Relaxed surfaces of SrK2NaCaY3Mn4O16 (P-1)

Miller indices refer to the conventional cell with roughly a = 7.4 Å, b = 7.5 Å, c = 12.3 Å, alpha = 89.8°, beta = 89.8°, gamma = 89.6°. A slab's termination, or an adsorbate's site, needn't be the most stable one. Unless it was free, the lattice is the bulk crystal's, which may come from another functional.

A (001) slab (2 Ca, 4 K, 8 Mn, 2 Na, 32 O, 2 Sr and 6 Y atoms, net moment 24 μB), relaxed in r2SCAN:
56
Lattice="7.4454 0 0 0.0465 7.4549 0 0 0 25.5008" pbc="T T F"
K 4.706 2.813 7.66
K 1.011 2.868 7.693
O 2.745 0.796 7.941
O 6.663 0.889 7.939
O 6.532 4.825 7.934
O 2.931 4.908 7.954
Sr 0.985 6.543 7.981
Na 4.739 6.589 8.047
Mn 2.834 0.969 9.679
Mn 6.567 0.989 9.698
Mn 2.894 4.726 9.698
Mn 6.567 4.716 9.684
O 4.691 0.965 9.828
O 2.869 2.839 9.832
O 1.008 4.714 9.848
O 6.566 2.855 9.956
O 6.603 6.572 9.957
O 0.983 0.993 10.069
O 4.733 4.738 10.072
O 2.884 6.573 10.1
Y 1.036 2.939 11.424
Y 4.795 6.68 11.446
Y 4.689 2.802 11.452
Ca 0.969 6.488 11.495
O 6.325 0.974 11.792
O 2.78 4.467 11.845
O 3.049 1.14 11.889
O 6.688 4.692 11.875
O 0.91 2.843 13.626
O 4.55 6.395 13.612
O 4.819 3.068 13.656
O 1.274 6.56 13.709
Ca 6.629 1.047 14.005
Y 2.91 4.733 14.049
Y 2.804 0.855 14.055
Y 6.563 4.596 14.077
O 4.715 0.962 15.401
O 2.866 2.797 15.429
O 6.616 6.542 15.432
O 0.996 0.963 15.544
O 1.032 4.679 15.545
O 6.591 2.821 15.653
O 4.73 4.696 15.669
O 2.908 6.57 15.673
Mn 1.032 2.819 15.817
Mn 4.705 2.809 15.803
Mn 1.032 6.546 15.803
Mn 4.765 6.566 15.822
Na 2.86 0.946 17.454
Sr 6.614 0.992 17.52
O 4.668 2.627 17.546
O 1.067 2.71 17.567
O 0.935 6.646 17.562
O 4.854 6.739 17.56
K 2.893 4.722 17.841
K 6.588 4.667 17.808

A (010) slab (4 Ca, 8 K, 16 Mn, 4 Na, 64 O, 4 Sr and 12 Y atoms, net moment 48 μB), relaxed in r2SCAN:
112
Lattice="7.4454 0 0 -0.0535 12.3152 0 0 0 29.056" pbc="T T F"
K 2.843 7.366 7.848
K 6.502 7.365 7.781
O 4.723 2.797 7.949
O 0.947 9.63 7.927
O 0.982 2.827 7.978
O 4.667 9.687 7.953
Mn 2.86 3.029 8.139
O 2.856 4.758 8.109
O 6.571 4.78 8.147
Mn 6.567 3.057 8.161
O 2.933 0.857 8.308
Y 6.544 11.039 8.344
Y 2.798 11.073 8.34
O 6.491 0.806 8.368
Ca 0.993 1.287 9.838
Y 4.709 1.31 9.779
Sr 1.02 4.902 9.819
Na 4.681 4.932 9.753
O 0.92 7.457 9.819
O 4.69 7.489 9.787
Mn 4.655 9.249 9.819
Mn 0.954 9.259 9.816
O 0.988 11.316 9.836
O 2.877 2.803 9.917
O 6.552 2.794 9.926
O 2.805 9.469 9.927
O 6.523 9.475 9.921
O 4.588 11.395 9.93
O 2.883 4.873 11.634
O 6.551 4.899 11.612
Sr 6.491 7.414 11.637
O 4.711 2.767 11.748
O 0.996 2.902 11.73
Na 2.857 7.416 11.692
O 0.947 9.547 11.723
O 4.662 9.482 11.716
Mn 2.874 3.13 11.77
Mn 6.56 3.119 11.778
Ca 6.507 11.039 11.815
O 2.818 0.878 11.88
Y 2.822 10.995 11.855
O 6.601 0.979 11.956
O 0.895 7.465 13.362
O 4.718 7.476 13.422
Y 0.971 1.315 13.508
Mn 0.943 9.193 13.542
Y 4.737 1.284 13.609
O 2.863 2.821 13.611
O 6.575 2.907 13.623
K 1.011 4.947 13.633
Mn 4.67 9.216 13.554
O 2.802 9.429 13.589
O 6.531 9.538 13.619
O 4.517 11.368 13.589
K 4.698 4.948 13.665
O 1.079 11.41 13.714
O 6.453 0.832 15.342
O 1.001 2.704 15.437
K 2.833 7.294 15.391
K 6.521 7.296 15.423
O 0.956 9.336 15.433
O 4.668 9.422 15.445
Y 2.795 10.959 15.447
O 3.015 0.875 15.467
O 4.729 2.813 15.467
Mn 2.861 3.027 15.502
Mn 6.588 3.049 15.514
Y 6.561 10.927 15.548
O 2.813 4.766 15.634
O 6.636 4.778 15.694
O 0.931 11.263 17.1
Ca 1.025 1.204 17.241
Y 4.709 1.248 17.201
O 4.714 11.364 17.176
O 6.584 2.696 17.333
O 2.87 2.761 17.34
Mn 0.972 9.124 17.278
Mn 4.658 9.112 17.286
O 6.535 9.341 17.326
O 2.821 9.475 17.308
Sr 1.04 4.829 17.419
Na 4.674 4.826 17.364
O 0.98 7.344 17.444
O 4.648 7.369 17.422
O 2.943 0.848 19.126
O 1.008 2.767 19.135
O 4.727 2.773 19.129
O 0.98 9.449 19.13
O 4.655 9.439 19.139
O 6.543 0.927 19.22
Mn 2.877 2.994 19.237
Mn 6.577 2.983 19.24
O 6.611 4.786 19.237
Sr 6.511 7.341 19.237
Ca 6.538 10.955 19.218
O 2.841 4.753 19.269
Na 2.851 7.31 19.303
Y 2.822 10.932 19.277
Y 0.987 1.204 20.712
Y 4.734 1.17 20.716
O 1.041 11.437 20.688
O 4.599 11.386 20.748
O 0.961 7.462 20.909
O 4.675 7.484 20.947
Mn 0.964 9.185 20.895
Mn 4.671 9.214 20.917
O 2.865 2.555 21.103
O 6.585 2.612 21.129
O 2.808 9.445 21.107
O 6.549 9.415 21.078
K 4.688 4.877 21.208
K 1.029 4.877 21.275

A (010) slab (6 Ca, 12 K, 24 Mn, 6 Na, 96 O, 6 Sr and 18 Y atoms, net moment 72 μB), relaxed in r2SCAN:
168
Lattice="7.4454 0 0 -0.0535 12.3152 0 0 0 36.5108" pbc="T T F"
K 6.488 7.371 7.76
K 2.874 7.348 7.876
O 0.923 9.675 7.932
O 4.694 9.674 7.944
O 0.975 2.832 7.96
O 4.728 2.779 7.988
O 2.868 4.737 8.138
O 6.553 4.79 8.105
Mn 2.858 3.002 8.157
Mn 6.563 3.071 8.153
O 2.918 0.871 8.29
Y 6.527 11.025 8.336
Y 2.808 11.086 8.332
O 6.503 0.786 8.413
Ca 0.964 1.287 9.827
Y 4.741 1.312 9.838
Sr 0.993 4.906 9.791
Na 4.686 4.925 9.77
O 0.876 7.448 9.77
O 4.745 7.496 9.824
Mn 0.955 9.245 9.808
Mn 4.665 9.255 9.828
O 2.841 2.765 9.939
O 6.587 2.848 9.918
O 2.81 9.402 9.869
O 1.082 11.315 9.917
O 4.526 11.384 9.899
O 6.532 9.53 9.955
O 2.818 4.903 11.602
O 4.699 2.872 11.718
O 6.615 4.898 11.665
Na 2.854 7.406 11.696
Sr 6.528 7.425 11.683
O 0.987 9.441 11.71
O 4.627 9.541 11.722
O 6.453 0.999 11.825
O 0.998 2.82 11.783
Mn 6.568 3.107 11.785
Mn 2.858 3.169 11.768
Y 2.766 10.975 11.761
Ca 6.554 11.051 11.851
O 2.936 0.84 11.953
O 4.641 7.487 13.391
Y 4.691 1.282 13.534
O 0.985 7.469 13.456
Y 1.038 1.305 13.622
O 6.553 2.823 13.629
O 2.892 2.906 13.608
K 4.688 4.953 13.649
Mn 0.967 9.207 13.558
Mn 4.661 9.225 13.554
O 6.538 9.416 13.567
O 2.813 9.56 13.607
O 0.91 11.387 13.576
K 1.028 4.943 13.666
O 4.729 11.374 13.736
O 2.771 0.871 15.222
O 6.674 0.83 15.427
K 6.503 7.319 15.418
O 0.952 9.478 15.439
Y 6.506 10.95 15.369
O 4.732 2.611 15.503
O 1.003 2.846 15.467
Mn 2.89 2.979 15.513
Mn 6.567 3.016 15.503
K 2.877 7.308 15.454
O 4.689 9.4 15.453
Y 2.835 10.984 15.49
O 6.515 4.754 15.641
O 2.944 4.718 15.716
O 4.502 11.414 17.144
Ca 0.963 1.212 17.233
O 2.883 2.565 17.344
O 6.6 2.724 17.345
Sr 1 4.842 17.31
Mn 0.97 9.213 17.305
Mn 4.704 9.21 17.327
O 2.843 9.366 17.317
O 6.556 9.578 17.305
O 1.187 11.299 17.299
Y 4.794 1.262 17.436
Na 4.712 4.857 17.391
O 0.904 7.413 17.396
O 4.77 7.466 17.489
O 2.808 4.753 19.022
O 6.675 4.805 19.115
Na 2.866 7.362 19.12
Y 2.784 10.956 19.075
O 6.391 0.92 19.212
O 1.022 2.641 19.206
O 4.736 2.852 19.194
Mn 2.874 3.008 19.183
Mn 6.608 3.006 19.206
Sr 6.578 7.377 19.201
O 0.978 9.494 19.166
O 4.695 9.653 19.167
Ca 6.615 11.006 19.278
O 3.076 0.804 19.367
O 4.634 7.501 20.794
O 1.063 7.464 20.87
Y 4.743 1.234 21.021
Mn 1.011 9.203 21.008
Mn 4.688 9.239 20.998
O 6.575 9.372 21.043
O 2.846 9.608 21.007
Y 1.072 1.269 21.142
O 6.626 2.74 21.072
O 2.889 2.818 21.057
K 1.075 4.899 21.093
K 4.701 4.91 21.057
O 0.904 11.389 21.083
O 4.807 11.347 21.289
O 2.849 0.844 22.775
K 6.55 7.276 22.845
O 6.668 0.831 22.935
O 4.765 2.658 22.903
O 1.04 2.802 22.943
K 2.89 7.265 22.862
O 4.686 9.312 22.903
O 1.025 9.395 22.882
Y 6.54 10.914 22.889
Mn 2.917 2.993 22.956
Mn 6.611 3.011 22.953
Y 2.887 10.936 22.977
O 2.937 4.731 23.12
O 6.593 4.749 23.055
O 4.642 11.379 24.558
Ca 1.024 1.168 24.66
Mn 4.72 9.049 24.743
Mn 1.01 9.111 24.726
O 6.58 9.398 24.728
O 1.125 11.219 24.686
Y 4.813 1.244 24.75
O 2.951 2.677 24.788
O 6.591 2.777 24.801
Sr 1.05 4.793 24.828
Na 4.724 4.813 24.815
O 0.963 7.32 24.846
O 2.879 9.346 24.793
O 4.76 7.316 24.909
O 3.052 0.834 26.612
O 6.496 0.903 26.594
O 1.047 2.689 26.556
O 4.768 2.816 26.642
O 0.991 9.37 26.593
O 4.737 9.454 26.572
Mn 2.913 2.963 26.682
Mn 6.623 2.974 26.702
O 2.833 4.723 26.687
O 6.702 4.77 26.741
Na 2.892 7.293 26.741
Sr 6.585 7.312 26.719
Y 2.837 10.907 26.673
Ca 6.614 10.931 26.684
O 1.075 11.433 28.098
Y 4.77 1.132 28.179
Y 1.051 1.194 28.175
O 4.66 11.348 28.221
O 1.025 7.428 28.406
O 4.71 7.481 28.372
Mn 1.015 9.147 28.357
Mn 4.72 9.217 28.354
O 2.85 9.439 28.523
O 2.884 2.544 28.567
O 6.655 2.543 28.579
K 4.704 4.87 28.635
O 6.603 9.387 28.55
K 1.09 4.847 28.751

A (100) slab (4 Ca, 8 K, 16 Mn, 4 Na, 64 O, 4 Sr and 12 Y atoms, net moment 48 μB), relaxed in r2SCAN:
112
Lattice="7.455 0 0 0.0404 12.3153 0 0 0 28.7906" pbc="T T F"
O 0.944 2.865 7.811
K 2.866 7.416 7.773
O 4.726 9.636 7.791
O 1.006 9.675 7.817
O 4.692 2.924 7.881
O 2.742 4.855 7.926
O 6.614 4.953 7.888
Sr 6.593 7.41 7.933
Mn 2.806 3.169 8.008
Mn 6.558 3.217 8.019
Ca 6.563 11.123 8.012
O 2.799 0.884 8.192
Y 2.867 11.088 8.218
O 6.541 0.957 8.318
Y 0.926 1.356 9.595
O 0.83 7.546 9.561
O 4.932 7.601 9.606
Y 4.716 1.362 9.696
Na 0.97 4.97 9.718
Mn 0.985 9.318 9.672
Mn 4.762 9.365 9.667
O 2.796 2.83 9.77
O 6.599 2.975 9.783
K 4.672 5.037 9.81
O 2.869 9.427 9.776
O 6.605 9.714 9.757
O 4.537 11.417 9.754
O 1.197 11.438 9.884
O 6.356 0.915 11.541
K 2.878 7.397 11.511
O 0.96 2.694 11.598
O 4.699 2.967 11.584
Mn 2.797 3.098 11.626
Mn 6.587 3.147 11.648
O 2.624 4.835 11.603
Na 6.636 7.481 11.575
O 0.984 9.445 11.581
O 4.767 9.602 11.591
O 3.032 0.949 11.683
O 6.748 4.89 11.692
Y 2.863 11.049 11.658
Y 6.648 11.048 11.695
O 1.025 11.367 13.268
Y 4.659 1.363 13.365
K 4.677 4.989 13.447
O 4.862 7.541 13.398
Mn 1.013 9.268 13.433
Mn 4.759 9.282 13.424
Ca 1.02 1.3 13.489
O 6.557 2.794 13.476
O 2.835 2.885 13.475
Sr 1.006 4.932 13.498
O 0.92 7.472 13.492
O 2.886 9.535 13.465
O 6.612 9.551 13.472
O 4.729 11.463 13.458
O 2.859 0.917 15.332
O 0.977 2.828 15.318
O 4.702 2.844 15.325
O 6.669 4.907 15.298
K 2.912 7.391 15.344
Sr 6.582 7.448 15.293
O 4.753 9.495 15.315
O 1.031 9.585 15.315
Ca 6.569 11.08 15.302
Mn 2.829 3.098 15.367
Mn 6.576 3.112 15.358
O 2.727 4.839 15.392
Y 2.929 11.017 15.426
O 6.564 1.012 15.523
Y 0.94 1.332 17.095
Y 4.725 1.33 17.133
O 0.841 7.49 17.099
Mn 1.001 9.232 17.142
O 4.557 11.43 17.107
O 2.821 2.778 17.199
O 6.605 2.935 17.209
Na 0.953 4.899 17.216
O 4.964 7.545 17.188
Mn 4.792 9.282 17.165
O 2.889 9.412 17.207
O 6.629 9.686 17.193
O 1.233 11.465 17.249
K 4.71 4.983 17.279
O 6.391 0.942 18.907
O 3.051 0.963 19.037
O 0.983 2.666 19.034
O 4.72 2.953 19.014
K 2.917 7.343 18.981
O 0.99 9.405 19.007
O 4.793 9.55 19.021
Mn 2.827 3.015 19.123
Mn 6.604 3.061 19.118
Na 6.619 7.409 19.073
Y 2.872 11.018 19.094
O 2.656 4.779 19.185
O 6.758 4.834 19.23
Y 6.663 11.024 19.195
O 1.048 11.423 20.472
Y 4.722 1.292 20.573
O 4.789 11.496 20.598
Ca 1.025 1.256 20.779
Mn 1.031 9.163 20.771
Mn 4.783 9.211 20.782
Sr 0.995 4.97 20.858
O 0.975 7.427 20.903
O 4.846 7.525 20.864
O 2.896 9.455 20.909
O 2.862 2.743 20.999
O 6.582 2.704 20.973
K 4.722 4.964 21.018
O 6.644 9.515 20.98
